Relaxed structures: In0.125Ga0.875As0.8125P0.1875/Al0.5Ga0.5As on GaAs(001)

Each layer is strained to the substrate's lattice, and an alloy is one quasirandom cell.

A superlattice of the two layers (Al12As43Ga32In4P5), relaxed in r2SCAN:
96
Lattice="7.9917 0 0 0 7.9917 0 0 0 34.0197" pbc="T T T"
Ga 0.015 4.039 0.7
Ga 3.976 4.018 0.694
In 0.066 7.965 0.732
Ga 3.927 7.972 0.732
As 5.986 4.107 2.076
As 5.895 7.886 2.133
As 2.004 4.011 2.15
P 2.098 7.982 2.232
Ga 2.027 1.971 3.543
In 5.987 2.008 3.578
Ga 2.059 6.023 3.584
Ga 5.93 5.993 3.628
As 0.112 1.983 5.046
As 0.013 6.01 4.97
P 3.98 5.997 4.998
As 3.9 1.995 5.074
Ga 0.027 4.013 6.395
Ga 3.974 4.056 6.362
Ga 3.94 7.934 6.411
Ga 0.061 7.975 6.441
As 2.02 4.016 7.794
As 5.976 4.003 7.767
P 2.007 7.973 7.805
As 5.988 7.985 7.787
Ga 2.019 1.964 9.148
Ga 5.969 2.002 9.194
Ga 2.012 6.031 9.154
Ga 5.976 5.99 9.201
As 0.026 5.931 10.529
As 3.977 1.976 10.631
As 0.014 2.066 10.551
As 3.964 6.015 10.609
Ga 0.039 4.02 12.011
Ga 3.966 4.009 12.003
In 0.063 7.975 12.094
Ga 3.937 7.976 12.078
As 5.991 4.095 13.367
As 2.013 3.999 13.478
As 5.893 7.89 13.495
P 2.107 7.984 13.578
Ga 2.037 1.973 14.889
In 5.988 2.033 14.915
Ga 2.066 6.012 14.915
Ga 5.931 5.959 14.944
As 0.011 5.995 16.286
P 3.989 5.972 16.329
As 0.115 1.989 16.383
As 3.909 2.012 16.424
Ga 0.037 4.019 17.735
Ga 3.968 4.061 17.745
Ga 3.985 7.922 17.715
Al 0.023 7.963 17.745
As 5.998 4.002 19.121
As 5.992 7.981 19.125
As 2.001 4.024 19.187
As 2.008 7.957 19.166
Al 2.009 1.991 20.548
Al 5.985 1.997 20.536
Al 1.997 5.995 20.605
Ga 5.996 5.988 20.552
As 4 1.995 21.969
As 7.989 1.994 21.951
As 4.008 5.994 21.988
As 7.981 5.994 21.989
Al 4.001 0.002 23.396
Al 7.986 0.005 23.384
Ga 4.001 3.993 23.393
Al 7.987 3.987 23.38
As 1.992 0.002 24.794
As 5.998 0.003 24.8
As 1.992 3.991 24.798
As 5.998 3.99 24.804
Al 1.991 1.995 26.213
Ga 5.993 1.995 26.218
Ga 1.993 5.993 26.213
Ga 5.995 5.994 26.213
As 3.994 1.988 27.612
As 7.987 1.996 27.631
As 3.996 6.003 27.62
As 7.987 5.996 27.637
Ga 3.997 0.005 29.045
Al 7.983 0.004 29.05
Ga 4.002 3.992 29.004
Ga 7.979 3.994 29.046
As 2.018 3.983 30.417
As 1.993 0.017 30.457
As 5.989 0.008 30.474
As 5.965 3.989 30.454
Al 2.012 5.977 31.808
Al 2.009 2.02 31.872
Al 5.968 2.005 31.897
Ga 5.958 5.987 31.871
As 0.021 5.915 33.186
As 3.978 1.991 33.332
As 0.002 2.09 33.256
As 3.952 6.003 33.285
